Relaxed surfaces of RuNbO4 (Cmmm)

Miller indices refer to the conventional cell with roughly a = 6.7 Å, b = 6.5 Å, c = 3.1 Å. A slab's termination, or an adsorbate's site, needn't be the most stable one. Unless it was free, the lattice is the bulk crystal's, which may come from another functional.

A (201) slab (10 Nb, 40 O and 10 Ru atoms, net moment 10 μB), relaxed in r2SCAN with the first 18 atoms held:
60
Lattice="5.6105 0 0 2.2506 10.7067 0 0 0 26.0372" pbc="T T F"
O 5.174 0.32 11.017
O 3.494 5.673 11.017
Ru 2.304 2.428 11.893
Ru 6.235 7.781 11.893
O 5.044 4.536 12.769
O 3.364 9.889 12.769
Nb 5.123 0.358 13.019
O 0.688 1.959 13.019
O 2.267 4.11 13.019
Nb 3.443 5.711 13.019
O 4.618 7.312 13.019
O 6.198 9.464 13.019
O 3.521 1.534 13.269
O 1.841 6.887 13.269
Ru 6.261 3.642 14.144
Ru 4.581 8.995 14.144
O 5.071 0.396 15.02
O 3.391 5.749 15.02
O 6.825 7.314 8.046
O 5.18 1.989 8.191
Ru 0.383 0.3 8.347
O 2.154 1.6 8.28
O 6.457 10.062 8.523
O 2.356 4.737 8.567
O 3.838 9.551 8.619
Nb 1.3 3.266 8.693
O 4.036 7.018 8.691
O 5.301 4.412 8.798
Nb 5.458 8.277 8.777
Ru 3.908 1.13 9.534
Ru 2.36 6.532 9.484
O 1.068 3.278 10.58
Nb 4.988 4.525 10.608
O 6.276 6.167 10.639
O 2.214 8.255 10.62
O 5.063 8.666 10.633
Nb 3.392 9.867 10.581
O 3.85 2.905 10.666
O 2.39 0.728 10.804
O 4.496 10.695 15.233
O 1.822 2.757 15.404
O 4.672 3.167 15.418
O 6.22 5.255 15.398
Nb 1.898 6.897 15.429
O 3.036 8.518 15.372
Nb 3.494 1.556 15.457
O 5.817 8.145 15.457
Ru 2.977 10.293 16.503
Ru 4.525 4.89 16.553
O 1.584 7.011 17.239
Nb 1.428 3.145 17.26
O 2.849 4.405 17.346
Nb 5.586 8.157 17.344
O 3.048 1.872 17.418
O 0.428 1.361 17.514
O 4.53 6.686 17.47
Ru 4.252 0.416 17.691
O 7.316 9.434 17.846
O 4.732 9.823 17.757
O 5.671 4.109 17.991

A (021) slab (10 Nb, 40 O and 10 Ru atoms, net moment 14 μB), relaxed in r2SCAN with the first 34 atoms held:
60
Lattice="5.6105 0 0 -2.3575 10.7397 0 0 0 28.6877" pbc="T T F"
O 2.24 1.663 11.879
O 3.867 7.033 11.879
Ru 0.624 0.463 12.099
O 5.017 2.104 12.099
O 3.468 4.193 12.099
Ru 2.251 5.833 12.099
O 1.033 7.474 12.099
O -0.516 9.562 12.099
O 0.634 4.634 12.32
O 2.261 10.004 12.32
Nb 3.416 2.535 13.222
Nb -0.568 7.905 13.222
O 0.587 0.436 14.124
O 2.214 5.806 14.124
O 3.364 0.878 14.344
O 1.815 2.966 14.344
Ru 0.597 4.607 14.344
O -0.62 6.247 14.344
O 3.441 8.336 14.344
Ru 2.224 9.977 14.344
O 4.591 3.407 14.564
O 0.607 8.777 14.564
Nb 1.763 1.309 15.466
Nb 3.389 6.678 15.466
O 0.56 4.579 16.368
O 2.187 9.949 16.368
O 0.161 1.739 16.588
Ru 4.555 3.38 16.588
O 3.337 5.021 16.588
O 1.788 7.109 16.588
Ru 0.571 8.75 16.588
O -0.647 10.391 16.588
O 2.938 2.181 16.809
O -1.046 7.551 16.809
O 1.878 4.691 7.45
Nb 1.822 4.469 9.135
O 3.453 3.408 9.591
O 0.136 8.074 9.692
O 0.703 2.838 9.803
O -0.121 5.29 9.772
Ru -1.428 7.11 9.924
O 2.932 8.587 9.921
O 0.845 10.715 9.881
Ru 1.851 1.22 10.085
O 2.52 5.957 10.077
Nb 1.352 9.08 10.739
Nb -0.708 3.824 10.797
Nb 5.454 0.133 17.949
Nb 1.903 5.39 17.891
O 4.285 3.257 18.611
Ru -0.656 7.994 18.603
O 3.873 0.627 18.767
Ru 2.623 2.104 18.764
O -2.008 9.238 18.806
O 1.315 3.923 18.916
O 0.492 6.375 18.884
O 1.058 1.14 18.996
O 3.352 5.806 19.097
Nb -0.628 4.745 19.553
O -0.683 4.523 21.238
